Relaxed structures from a DFT study of P substituting for Si at the Σ5 (310)[001] symmetric tilt grain boundary in fluorite CoSi2

They can include metastable forms and reference structures, such as a clean host or a free molecule. Learned potentials proposed many of the starting structures, and made any amorphous part.

A periodic cell (Co58PSi115), relaxed in r2SCAN with the first 30 atoms held:
174
Lattice="10.6311 0 0 0 8.4046 0 0 0 24.8159" pbc="T T T"
Co 2.725 0.786 0.029
Si 3.656 7.072 0.006
Co 8.019 0.847 0.064
Si 0.061 6.964 0.959
Si 1.296 2.67 1.147
Si 9.299 2.707 1.142
Si 6.72 2.503 1.173
Si 3.938 2.69 1.153
Co 5.468 6.508 1.215
Co 7.831 4.404 1.833
Si 4.041 0.046 1.969
Si 6.635 0.032 1.978
Si 9.235 0.237 1.963
Si 1.421 0.259 1.953
Co 2.629 4.325 1.968
Co 8.079 4.057 22.852
Si 1.355 8.123 22.975
Si 9.35 8.109 22.986
Si 1.401 2.174 23.518
Si 9.254 2.189 23.509
Co 5.449 6.568 23.541
Si 6.733 2.352 23.583
Si 3.936 2.537 23.591
Co 0.077 6.292 23.7
Co 10.608 3.738 24.37
Si 6.377 4.64 24.621
Co 4.04 4.792 24.641
Si 8.87 5.306 24.746
Si 1.798 5.151 24.792
Si 7.248 7.15 24.793
Co 5.314 1.776 2.72
Co 10.606 1.854 2.804
Si 1.356 5.994 2.815
Si 9.257 6.001 2.776
Si 3.975 5.969 2.875
Si 6.677 6.007 3.005
Si 9.233 3.532 3.615
Co 2.654 7.717 3.633
Si 1.339 3.51 3.661
Si 3.983 3.472 3.667
Si 6.612 3.483 3.652
Co 8 7.726 3.67
Co 10.596 5.194 4.439
Si 1.313 0.988 4.493
Si 3.997 0.982 4.492
Si 6.62 0.977 4.504
Si 9.304 1.006 4.508
Co 5.302 5.148 4.56
Co 2.663 2.647 5.341
Co 7.943 2.667 5.32
Si 1.317 6.865 5.321
Si 3.976 6.862 5.341
Si 9.298 6.873 5.347
Si 6.634 6.875 5.37
Si 1.323 4.361 6.131
Si 9.282 4.357 6.147
Co 5.302 0.147 6.199
Co 10.62 0.145 6.174
Si 3.97 4.32 6.213
Si 6.639 4.336 6.224
Si 1.321 1.823 7.016
Si 9.275 1.83 7.02
Co 2.646 6.024 7.023
Co 7.968 6.041 7.029
Si 3.966 1.816 7.062
Si 6.637 1.826 7.058
Co 0.006 3.534 7.808
Si 1.319 7.709 7.825
Si 9.271 7.741 7.849
Co 5.311 3.514 7.926
Si 3.985 7.689 7.873
Si 6.614 7.694 7.899
Si 1.293 5.231 8.681
Si 3.928 5.163 8.711
Si 6.699 5.162 8.707
Si 9.344 5.245 8.665
Co 2.601 0.94 8.751
Co 7.949 0.97 8.772
Si 9.305 2.665 9.444
Si 1.294 2.68 9.504
Si 3.898 2.696 9.498
Co 5.308 6.783 9.63
Co 10.623 7.034 9.56
Si 6.656 2.743 9.656
Si 3.971 0.091 10.342
Si 6.599 0.092 10.389
Co 8.163 4.364 10.377
Co 2.546 4.345 10.45
Si 1.276 0.294 10.569
Si 9.27 0.283 10.569
Si 1.372 6.213 11.106
Si 9.217 6.232 11.119
Co 5.17 1.839 11.155
Si 6.685 5.872 11.189
Si 3.891 6.055 11.173
Co 10.55 2.115 11.292
Co 0.019 4.665 11.964
Si 4.237 3.764 12.183
Co 6.58 3.62 12.252
Si 3.362 1.244 12.381
Si 6.944 1.339 12.436
Si 1.752 3.101 12.356
Si 8.824 3.25 12.385
Co 7.897 7.628 12.447
Co 2.611 7.541 12.481
Si 10.553 1.433 13.359
Si 1.339 5.684 13.555
Si 6.699 5.722 13.565
Si 9.343 5.739 13.56
Si 3.917 5.884 13.578
Co 5.111 1.919 13.661
Co 2.826 3.973 14.27
Co 8.01 4.089 14.379
Si 9.212 8.144 14.37
Si 1.399 8.18 14.37
Si 3.99 8.349 14.367
Si 6.592 8.357 14.388
Co 5.315 6.633 15.127
Si 1.342 2.409 15.17
Si 9.278 2.413 15.222
Co 0.042 6.558 15.215
Si 6.685 2.442 15.271
P 3.948 2.413 15.41
Co 7.977 0.69 16.043
Si 1.401 4.878 16.029
Co 2.666 0.734 16.056
Si 6.643 4.93 16.07
Si 9.298 4.904 16.069
Si 4.019 4.952 16.067
Co 0.037 3.216 16.845
Co 5.29 3.238 16.924
Si 1.347 7.43 16.904
Si 4.011 7.447 16.908
Si 6.634 7.425 16.904
Si 9.319 7.417 16.9
Si 1.335 1.538 17.747
Si 6.648 1.548 17.742
Si 9.313 1.546 17.726
Co 2.691 5.754 17.724
Co 7.961 5.754 17.743
Si 3.998 1.526 17.802
Si 9.304 4.047 18.535
Si 1.347 4.061 18.554
Si 3.989 4.075 18.622
Si 6.641 4.077 18.597
Co 0.015 8.268 18.57
Co 5.329 8.262 18.607
Co 2.66 2.373 19.428
Co 7.975 2.386 19.42
Si 1.351 6.58 19.422
Si 9.307 6.588 19.416
Si 3.992 6.587 19.467
Si 6.665 6.59 19.466
Si 1.358 0.671 20.249
Si 9.305 0.701 20.22
Co 10.618 4.877 20.214
Si 4.011 0.714 20.305
Si 6.644 0.72 20.282
Co 5.315 4.892 20.321
Si 1.278 3.161 21.065
Si 3.928 3.246 21.11
Si 6.696 3.244 21.113
Si 9.329 3.176 21.082
Co 2.673 7.441 21.174
Co 8.03 7.469 21.157
Si 1.321 5.746 21.848
Si 6.73 5.71 21.895
Si 9.332 5.726 21.912
Co 10.63 1.368 21.958
Co 5.317 1.627 22.035
Si 3.964 5.662 22.052
Co 2.458 4.041 22.775
Si 4.03 8.318 22.785
Si 6.659 8.319 22.753

A periodic cell (Co58PSi115), relaxed in r2SCAN with the first 30 atoms held:
174
Lattice="10.6311 0 0 0 8.4046 0 0 0 24.8159" pbc="T T T"
Co 2.725 0.786 0.029
Si 3.656 7.072 0.006
Co 8.019 0.847 0.064
Si 0.061 6.964 0.959
Si 1.296 2.67 1.147
Si 9.299 2.707 1.142
Si 6.72 2.503 1.173
Si 3.938 2.69 1.153
Co 5.468 6.508 1.215
Co 7.831 4.404 1.833
Si 4.041 0.046 1.969
Si 6.635 0.032 1.978
Si 9.235 0.237 1.963
Si 1.421 0.259 1.953
Co 2.629 4.325 1.968
Co 8.079 4.057 22.852
Si 1.355 8.123 22.975
Si 9.35 8.109 22.986
Si 1.401 2.174 23.518
Si 9.254 2.189 23.509
Co 5.449 6.568 23.541
Si 6.733 2.352 23.583
Si 3.936 2.537 23.591
Co 0.077 6.292 23.7
Co 10.608 3.738 24.37
Si 6.377 4.64 24.621
Co 4.04 4.792 24.641
Si 8.87 5.306 24.746
Si 1.798 5.151 24.792
Si 7.248 7.15 24.793
Co 5.315 1.775 2.719
Co 10.606 1.851 2.806
Si 1.358 5.994 2.812
Si 9.257 6 2.773
Si 3.977 5.968 2.875
Si 6.678 6.007 3.004
Si 9.234 3.53 3.613
Co 2.655 7.716 3.631
Si 1.341 3.505 3.658
Si 3.985 3.472 3.666
Si 6.613 3.482 3.652
Co 8.002 7.725 3.67
Co 10.598 5.193 4.433
Si 1.31 0.98 4.497
Si 3.999 0.979 4.49
Si 6.623 0.974 4.504
Si 9.311 0.998 4.515
Co 5.306 5.147 4.561
Co 2.664 2.642 5.339
Co 7.945 2.663 5.32
Si 1.32 6.861 5.319
Si 3.979 6.862 5.338
Si 9.303 6.87 5.347
Si 6.641 6.871 5.373
Si 1.326 4.358 6.118
Si 9.285 4.352 6.138
Co 5.306 0.146 6.197
Co 10.624 0.128 6.19
Si 3.971 4.317 6.207
Si 6.646 4.337 6.223
Si 1.324 1.813 7.009
Si 9.277 1.816 7.015
Co 2.648 6.025 7.018
Co 7.985 6.042 7.034
Si 3.968 1.814 7.061
Si 6.641 1.823 7.061
Co 0.009 3.518 7.789
Si 1.316 7.701 7.849
Co 5.308 3.515 7.921
Si 3.984 7.693 7.867
Si 6.622 7.692 7.892
Si 9.306 7.723 7.896
Si 1.302 5.2 8.638
Si 3.932 5.165 8.706
Si 6.697 5.163 8.696
Si 9.355 5.227 8.657
Co 2.597 0.943 8.751
Co 7.962 0.957 8.769
Si 9.303 2.664 9.428
Si 1.296 2.691 9.497
Si 3.889 2.706 9.497
Si 6.663 2.734 9.641
Co 5.306 6.784 9.62
Co 0.054 6.955 9.637
Si 3.975 0.096 10.333
Si 6.595 0.095 10.374
Co 8.16 4.367 10.357
Co 2.529 4.377 10.455
Si 1.28 0.324 10.565
Si 9.288 0.279 10.56
Co 5.173 1.843 11.134
P 1.458 6.207 11.114
Si 9.146 6.252 11.122
Si 6.67 5.863 11.184
Si 3.931 6.052 11.181
Co 10.55 2.139 11.28
Co 0.064 4.753 11.866
Co 6.59 3.622 12.238
Si 4.24 3.755 12.217
Si 3.371 1.25 12.377
Si 6.966 1.348 12.411
Si 1.743 3.09 12.364
Si 8.854 3.299 12.385
Co 2.587 7.551 12.436
Co 7.886 7.64 12.439
Si 10.555 1.451 13.355
Si 9.339 5.739 13.54
Co 5.151 1.893 13.62
Si 1.321 5.702 13.552
Si 6.684 5.73 13.563
Si 3.904 5.909 13.579
Co 2.781 4.024 14.238
Co 7.999 4.096 14.37
Si 1.385 8.183 14.353
Si 9.196 8.161 14.357
Si 3.984 8.381 14.381
Si 6.579 8.373 14.377
Co 5.304 6.642 15.124
Si 1.363 2.419 15.174
Si 9.266 2.424 15.219
Co 0.018 6.564 15.194
Si 6.644 2.452 15.273
Si 3.945 2.416 15.406
Co 7.967 0.702 16.036
Si 1.385 4.887 16.026
Co 2.618 0.691 16.063
Si 4.008 4.933 16.06
Si 6.639 4.943 16.071
Si 9.286 4.909 16.063
Co 0.026 3.221 16.843
Si 1.319 7.409 16.904
Si 3.999 7.441 16.91
Si 6.624 7.436 16.895
Si 9.31 7.428 16.891
Co 5.318 3.269 16.964
Si 1.325 1.54 17.748
Si 6.645 1.554 17.743
Si 9.305 1.55 17.724
Co 2.678 5.751 17.726
Co 7.961 5.769 17.742
Si 3.986 1.54 17.768
Si 9.298 4.053 18.534
Si 1.341 4.058 18.551
Si 3.983 4.08 18.628
Si 6.653 4.095 18.615
Co 0.003 8.267 18.571
Co 5.321 8.268 18.602
Co 2.655 2.372 19.428
Co 7.975 2.389 19.426
Si 1.345 6.583 19.423
Si 9.303 6.589 19.418
Si 3.987 6.589 19.462
Si 6.659 6.599 19.465
Si 1.354 0.671 20.246
Si 9.302 0.704 20.221
Co 10.616 4.877 20.213
Si 4.007 0.719 20.3
Si 6.64 0.722 20.279
Co 5.313 4.9 20.33
Si 1.277 3.161 21.065
Si 3.924 3.248 21.109
Si 6.694 3.247 21.115
Si 9.33 3.177 21.084
Co 2.671 7.443 21.173
Co 8.028 7.471 21.159
Si 1.319 5.747 21.846
Si 6.733 5.713 21.898
Si 9.331 5.728 21.913
Co 10.629 1.368 21.959
Co 5.315 1.628 22.034
Si 3.959 5.664 22.056
Co 2.455 4.042 22.776
Si 4.029 8.317 22.782
Si 6.658 8.321 22.753

A slab (Co58PSi115, net moment 1.5 μB), relaxed in r2SCAN with the first 30 atoms held:
174
Lattice="10.6311 0 0 0 8.4046 0 0 0 37.41" pbc="T T F"
Co 8.067 4.074 16.045
Si 1.344 8.139 16.164
Si 9.346 8.125 16.172
Si 1.404 2.187 16.713
Si 9.239 2.201 16.705
Co 5.44 6.574 16.734
Si 6.723 2.365 16.77
Si 3.931 2.54 16.78
Co 0.066 6.302 16.896
Co 10.599 3.744 17.556
Si 6.369 4.648 17.812
Co 4.032 4.795 17.834
Si 8.862 5.316 17.937
Co 2.718 0.79 18.036
Si 1.79 5.16 17.973
Si 3.649 7.077 18.015
Si 7.239 7.159 17.986
Co 8.003 0.861 18.071
Si 0.05 6.97 18.975
Si 9.291 2.719 19.149
Si 6.713 2.516 19.182
Si 1.285 2.681 19.154
Si 3.923 2.696 19.159
Co 5.461 6.512 19.225
Co 7.825 4.416 19.842
Si 6.624 0.042 19.986
Si 4.031 0.055 19.976
Si 9.226 0.244 19.969
Si 1.411 0.268 19.961
Co 2.617 4.339 19.97
P 0.003 1.341 6.616
Co 5.286 1.54 6.805
Si 9.373 5.756 6.822
Si 1.226 5.713 6.868
Si 3.959 5.662 6.876
Co 2.622 4.085 7.555
Co 7.97 4.111 7.565
Si 9.228 8.147 7.594
Si 1.402 8.156 7.616
Si 3.973 8.309 7.591
Si 6.626 8.356 7.649
Co 5.327 6.607 8.296
Si 1.32 2.386 8.415
Si 3.973 2.436 8.403
Si 6.636 2.431 8.398
Si 9.254 2.442 8.412
Co 0.006 6.62 8.566
Si 6.639 4.936 9.215
Si 9.26 4.924 9.249
Co 2.656 0.709 9.253
Co 7.992 0.728 9.255
Si 1.354 4.905 9.277
Si 3.983 4.903 9.252
Co 10.616 3.235 10.051
Co 5.309 3.253 10.111
Si 4.026 7.427 10.055
Si 6.636 7.431 10.064
Si 1.355 7.457 10.155
Si 9.286 7.468 10.16
Si 1.321 1.559 10.928
Si 3.991 1.554 10.919
Si 6.644 1.57 10.925
Si 9.311 1.558 10.943
Co 2.701 5.769 10.941
Co 7.94 5.765 10.942
Si 9.284 4.066 11.744
Si 1.34 4.066 11.751
Si 3.988 4.072 11.799
Si 6.632 4.083 11.779
Co 0.014 8.286 11.814
Co 5.321 8.27 11.763
Co 2.661 2.377 12.605
Co 7.965 2.398 12.618
Si 1.355 6.591 12.637
Si 9.294 6.599 12.623
Si 3.993 6.599 12.672
Si 6.652 6.604 12.659
Si 9.289 0.718 13.437
Co 10.616 4.894 13.41
Si 1.367 0.689 13.463
Si 4.013 0.724 13.472
Si 6.626 0.728 13.463
Co 5.31 4.902 13.506
Si 1.277 3.174 14.248
Si 9.323 3.197 14.278
Si 3.926 3.252 14.291
Si 6.685 3.257 14.304
Co 8.011 7.482 14.349
Co 2.678 7.456 14.376
Si 6.719 5.72 15.086
Si 9.322 5.744 15.104
Si 1.321 5.759 15.053
Co 10.624 1.396 15.158
Co 5.31 1.634 15.222
Si 3.96 5.67 15.239
Si 6.65 8.33 15.946
Co 2.461 4.046 15.959
Si 4.025 8.332 15.983
Co 5.304 1.787 20.725
Co 10.595 1.866 20.807
Si 1.343 6.004 20.832
Si 9.252 6.011 20.798
Si 3.96 5.982 20.881
Si 6.672 6.018 21.014
Si 9.229 3.546 21.624
Co 2.646 7.728 21.644
Si 1.321 3.53 21.663
Si 3.978 3.489 21.664
Si 6.601 3.497 21.659
Co 7.99 7.737 21.681
Si 1.309 1.005 22.491
Si 3.985 0.998 22.503
Si 6.614 0.993 22.511
Si 9.291 1.024 22.508
Co 10.588 5.203 22.468
Co 5.29 5.163 22.566
Co 2.65 2.677 23.328
Co 7.937 2.69 23.322
Si 1.319 6.87 23.339
Si 3.961 6.874 23.354
Si 6.623 6.886 23.379
Si 9.28 6.878 23.367
Co 5.294 0.155 24.202
Co 10.616 0.16 24.159
Si 3.959 4.335 24.221
Si 6.621 4.341 24.232
Si 1.303 4.363 24.171
Si 9.281 4.357 24.179
Si 1.31 1.843 24.989
Si 9.273 1.843 25.01
Si 3.982 1.857 25.027
Si 6.615 1.854 25.036
Co 7.934 6.031 25.048
Co 2.648 6.025 25.055
Si 1.357 7.763 25.808
Si 9.239 7.757 25.817
Co 5.295 3.548 25.936
Co 10.622 3.508 25.879
Si 3.973 7.72 25.892
Si 6.587 7.699 25.916
Co 2.644 1.032 26.689
Co 7.926 0.999 26.708
Si 1.308 5.205 26.722
Si 9.295 5.204 26.677
Si 3.903 5.183 26.776
Si 6.67 5.194 26.771
Co 10.626 6.972 27.405
Si 9.303 2.639 27.535
Si 1.286 2.66 27.563
Si 3.955 2.695 27.564
Si 6.65 2.716 27.611
Co 5.243 6.834 27.667
Si 1.266 0.211 28.345
Si 6.637 0.119 28.397
Si 3.932 0.202 28.386
Si 9.239 0.172 28.42
Co 8.12 4.363 28.449
Co 2.524 4.35 28.565
Si 9.393 6.152 29.03
Si 1.229 6.143 29.167
Co 5.305 1.801 29.27
Co 10.579 1.846 29.3
Si 6.543 5.894 29.252
Si 3.791 6.162 29.255
Si 4.199 3.628 29.944
Co 10.581 4.327 30.049
Co 2.517 7.827 30.05
Si 8.759 2.902 30.141
Co 7.922 7.539 30.076
Si 1.772 2.872 30.151
Co 6.561 3.64 30.224
Si 6.991 1.158 30.643
Si 3.636 1.241 30.692
Si 8.254 5.232 30.915

A slab (Co58PSi115, net moment 0.1 μB), relaxed in r2SCAN with the first 30 atoms held:
174
Lattice="10.6311 0 0 0 8.4046 0 0 0 37.41" pbc="T T F"
Co 8.067 4.074 16.045
Si 1.344 8.139 16.164
Si 9.346 8.125 16.172
Si 1.404 2.187 16.713
Si 9.239 2.201 16.705
Co 5.44 6.574 16.734
Si 6.723 2.365 16.77
Si 3.931 2.54 16.78
Co 0.066 6.302 16.896
Co 10.599 3.744 17.556
Si 6.369 4.648 17.812
Co 4.032 4.795 17.834
Si 8.862 5.316 17.937
Co 2.718 0.79 18.036
Si 1.79 5.16 17.973
Si 3.649 7.077 18.015
Si 7.239 7.159 17.986
Co 8.003 0.861 18.071
Si 0.05 6.97 18.975
Si 9.291 2.719 19.149
Si 6.713 2.516 19.182
Si 1.285 2.681 19.154
Si 3.923 2.696 19.159
Co 5.461 6.512 19.225
Co 7.825 4.416 19.842
Si 6.624 0.042 19.986
Si 4.031 0.055 19.976
Si 9.226 0.244 19.969
Si 1.411 0.268 19.961
Co 2.617 4.339 19.97
Si 10.623 1.45 6.502
Co 5.287 1.533 6.809
Si 9.371 5.75 6.824
Si 1.227 5.724 6.863
Si 3.934 5.681 6.882
Co 2.613 4.083 7.545
Co 7.977 4.099 7.561
Si 1.392 8.197 7.587
Si 9.219 8.178 7.566
Si 3.965 8.306 7.596
Si 6.633 8.348 7.654
Co 5.322 6.604 8.299
Si 1.3 2.382 8.418
Si 3.968 2.435 8.399
Si 6.642 2.421 8.401
Si 9.284 2.43 8.398
Co -0.001 6.636 8.54
Si 3.978 4.898 9.248
Si 6.645 4.932 9.205
Si 9.268 4.924 9.246
Co 2.662 0.712 9.265
Co 7.988 0.727 9.275
Si 1.341 4.91 9.271
Co 5.308 3.253 10.104
Co 10.616 3.251 10.077
Si 4.024 7.426 10.056
Si 6.633 7.428 10.064
Si 1.349 7.46 10.143
Si 9.289 7.467 10.153
Si 1.318 1.561 10.93
Si 3.994 1.557 10.922
Si 6.642 1.575 10.928
Si 9.314 1.562 10.945
Co 2.695 5.77 10.935
Co 7.941 5.765 10.936
Si 1.345 4.071 11.759
Si 3.99 4.077 11.795
Si 6.628 4.087 11.775
Si 9.277 4.07 11.752
Co 0.015 8.284 11.82
Co 5.321 8.269 11.762
Co 2.665 2.381 12.606
Co 7.961 2.401 12.62
Si 1.354 6.592 12.634
Si 9.294 6.599 12.62
Si 3.992 6.599 12.668
Si 6.652 6.604 12.656
Si 9.287 0.722 13.433
Co 10.615 4.896 13.412
Si 1.37 0.692 13.461
Si 4.014 0.725 13.472
Si 6.625 0.729 13.463
Co 5.31 4.905 13.506
Si 1.278 3.175 14.248
Si 9.322 3.198 14.279
Si 3.928 3.255 14.291
Si 6.683 3.259 14.304
Co 8.012 7.484 14.347
Co 2.678 7.458 14.373
Si 6.72 5.721 15.085
Si 9.321 5.747 15.105
Si 1.323 5.762 15.054
Co 10.624 1.396 15.156
Co 5.31 1.634 15.223
Si 3.96 5.67 15.24
Si 6.65 8.329 15.946
Co 2.46 4.046 15.96
Si 4.025 8.331 15.982
Co 5.303 1.788 20.726
Co 10.595 1.865 20.807
Si 1.346 6.004 20.828
Si 9.248 6.011 20.795
Si 3.967 5.979 20.887
Si 6.666 6.014 21.018
Si 9.228 3.544 21.623
Co 2.646 7.729 21.643
Si 1.323 3.529 21.666
Si 3.976 3.489 21.671
Si 6.601 3.498 21.661
Co 7.989 7.737 21.681
Si 1.31 1.008 22.492
Si 3.984 0.997 22.503
Si 6.612 0.99 22.508
Si 9.29 1.024 22.509
Co 10.588 5.205 22.462
Co 5.292 5.16 22.578
Co 2.652 2.674 23.335
Co 7.933 2.686 23.323
Si 1.315 6.871 23.332
Si 3.963 6.874 23.353
Si 6.628 6.885 23.384
Si 9.284 6.88 23.366
Co 5.293 0.158 24.199
Co 10.619 0.16 24.157
Si 3.965 4.329 24.239
Si 6.62 4.336 24.242
Si 1.302 4.363 24.163
Si 9.275 4.361 24.163
Si 3.974 1.845 25.04
Si 6.615 1.846 25.039
Si 9.273 1.841 25.008
Si 1.304 1.85 25.002
Co 2.643 6.028 25.039
Co 7.951 6.029 25.046
Si 1.346 7.747 25.802
Si 9.258 7.751 25.828
Co 10.6 3.528 25.853
Si 3.97 7.721 25.894
Si 6.611 7.71 25.898
Co 5.301 3.522 25.965
Co 2.62 1.016 26.707
Co 7.943 1.005 26.716
Si 1.29 5.229 26.7
Si 9.306 5.226 26.699
Si 3.896 5.17 26.764
Si 6.694 5.169 26.756
Si 1.243 2.656 27.54
Si 9.298 2.667 27.538
Co 0.014 7.015 27.468
Si 3.927 2.665 27.587
Si 6.654 2.701 27.634
Co 5.287 6.809 27.587
Si 6.637 0.104 28.379
Si 1.314 0.217 28.398
Si 3.973 0.168 28.377
Si 9.258 0.219 28.448
Co 2.485 4.304 28.452
Co 8.105 4.383 28.483
Si 9.4 6.188 29.058
Co 5.31 1.798 29.228
Si 6.562 5.941 29.218
Si 1.302 6.138 29.166
Co 10.596 1.889 29.344
Si 3.915 5.993 29.251
Si 4.124 3.597 29.983
Co 10.532 4.396 30.049
Co 2.653 7.729 29.993
Co 7.916 7.573 30.076
Si 8.762 2.923 30.164
Co 6.537 3.605 30.25
Si 1.777 3.126 30.355
Si 6.981 1.191 30.613
P 1.393 0.895 30.739
Si 8.233 5.262 30.926

A slab (Co58PSi115, net moment 0.9 μB), relaxed in r2SCAN with the first 30 atoms held:
174
Lattice="10.6311 0 0 0 8.4046 0 0 0 37.41" pbc="T T F"
Co 8.067 4.074 16.045
Si 1.344 8.139 16.164
Si 9.346 8.125 16.172
Si 1.404 2.187 16.713
Si 9.239 2.201 16.705
Co 5.44 6.574 16.734
Si 6.723 2.365 16.77
Si 3.931 2.54 16.78
Co 0.066 6.302 16.896
Co 10.599 3.744 17.556
Si 6.369 4.648 17.812
Co 4.032 4.795 17.834
Si 8.862 5.316 17.937
Co 2.718 0.79 18.036
Si 1.79 5.16 17.973
Si 3.649 7.077 18.015
Si 7.239 7.159 17.986
Co 8.003 0.861 18.071
Si 0.05 6.97 18.975
Si 9.291 2.719 19.149
Si 6.713 2.516 19.182
Si 1.285 2.681 19.154
Si 3.923 2.696 19.159
Co 5.461 6.512 19.225
Co 7.825 4.416 19.842
Si 6.624 0.042 19.986
Si 4.031 0.055 19.976
Si 9.226 0.244 19.969
Si 1.411 0.268 19.961
Co 2.617 4.339 19.97
Si 10.623 1.451 6.503
Co 5.287 1.533 6.808
Si 9.371 5.75 6.824
Si 1.227 5.724 6.862
Si 3.936 5.68 6.882
Co 2.614 4.083 7.545
Co 7.977 4.099 7.561
Si 1.393 8.197 7.587
Si 9.22 8.179 7.566
Si 3.965 8.306 7.597
Si 6.634 8.349 7.654
Co 5.323 6.604 8.299
Si 1.301 2.383 8.418
Si 3.968 2.435 8.399
Si 6.643 2.421 8.401
Si 9.284 2.43 8.398
Co 0 6.636 8.54
Si 3.979 4.898 9.248
Si 6.645 4.931 9.205
Si 9.268 4.924 9.246
Co 2.662 0.711 9.265
Co 7.988 0.727 9.275
Si 1.341 4.91 9.271
Co 5.308 3.253 10.104
Co 10.616 3.25 10.077
Si 4.024 7.426 10.056
Si 6.633 7.428 10.065
Si 1.349 7.459 10.143
Si 9.289 7.467 10.154
Si 1.318 1.561 10.93
Si 3.994 1.557 10.922
Si 6.642 1.575 10.928
Si 9.314 1.562 10.945
Co 2.696 5.769 10.935
Co 7.941 5.765 10.936
Si 1.345 4.071 11.759
Si 3.99 4.077 11.795
Si 6.628 4.087 11.775
Si 9.278 4.07 11.752
Co 0.016 8.283 11.82
Co 5.321 8.269 11.762
Co 2.665 2.381 12.605
Co 7.961 2.401 12.62
Si 1.354 6.592 12.634
Si 9.294 6.599 12.62
Si 3.992 6.599 12.668
Si 6.652 6.604 12.656
Si 9.287 0.722 13.433
Co 10.616 4.896 13.412
Si 1.371 0.692 13.461
Si 4.014 0.725 13.472
Si 6.625 0.729 13.463
Co 5.31 4.905 13.507
Si 1.278 3.175 14.248
Si 9.323 3.198 14.279
Si 3.928 3.255 14.291
Si 6.683 3.259 14.304
Co 8.012 7.484 14.347
Co 2.679 7.458 14.373
Si 6.72 5.722 15.085
Si 9.321 5.746 15.105
Si 1.323 5.762 15.054
Co 10.624 1.396 15.155
Co 5.311 1.634 15.223
Si 3.96 5.67 15.24
Si 6.65 8.329 15.946
Co 2.46 4.046 15.96
Si 4.025 8.331 15.982
Co 5.302 1.79 20.725
Co 10.597 1.863 20.808
Si 1.342 6.003 20.831
Si 9.251 6.01 20.797
Si 3.964 5.98 20.882
Si 6.67 6.017 21.016
Si 9.232 3.542 21.621
Co 2.639 7.729 21.64
Si 1.318 3.528 21.665
Si 3.971 3.489 21.673
Si 6.605 3.497 21.66
Co 7.996 7.734 21.681
Si 1.297 0.998 22.505
Si 3.974 1.005 22.494
Si 6.627 0.994 22.493
Si 9.307 1.012 22.523
Co 10.585 5.202 22.465
Co 5.293 5.16 22.572
Co 2.632 2.673 23.339
Co 7.952 2.682 23.321
Si 1.3 6.878 23.331
Si 3.962 6.878 23.337
Si 6.643 6.88 23.384
Si 9.284 6.879 23.377
Co 5.303 0.163 24.162
Co 10.617 0.152 24.197
Si 3.948 4.338 24.22
Si 6.637 4.341 24.222
Si 1.281 4.358 24.185
Si 9.287 4.352 24.177
Si 1.295 1.848 25.021
Si 3.974 1.839 25.021
Si 6.637 1.829 25.02
Si 9.275 1.842 25.033
Co 2.621 6.045 25.014
Co 7.962 6.02 25.067
Si 3.953 7.729 25.825
Co 5.313 3.511 25.905
Co 10.582 3.523 25.912
Si 1.307 7.728 25.889
Si 6.633 7.746 25.859
Si 9.278 7.73 25.873
Co 2.645 1.006 26.702
Co 7.956 1.007 26.738
Si 1.28 5.236 26.686
Si 3.976 5.232 26.688
Si 6.639 5.191 26.745
Si 9.232 5.174 26.759
Co 5.284 6.943 27.507
Si 1.291 2.629 27.564
Si 3.992 2.654 27.566
Si 6.628 2.672 27.564
Si 9.302 2.699 27.632
Co 10.584 6.895 27.57
Co 2.63 4.347 28.265
Si 1.315 0.185 28.406
Si 3.955 0.158 28.374
Si 9.257 0.184 28.418
Si 6.602 0.208 28.452
Co 7.892 4.318 28.552
Si 6.558 6.154 29.114
Si 4.027 5.946 29.235
Si 9.291 6.084 29.161
Co 10.613 1.823 29.323
Si 1.229 5.897 29.257
Co 5.292 1.904 29.375
Si 3.751 3.432 30.048
Si 1.383 3.467 29.968
Co 2.619 7.597 29.977
Si 7.31 2.7 30.113
Co 7.97 7.648 30.101
Co 9.76 4.012 30.153
Co 5.78 4.371 30.266
Si 3.811 0.893 30.701
P 8.954 1.183 30.653
Si 7.851 5.315 30.972
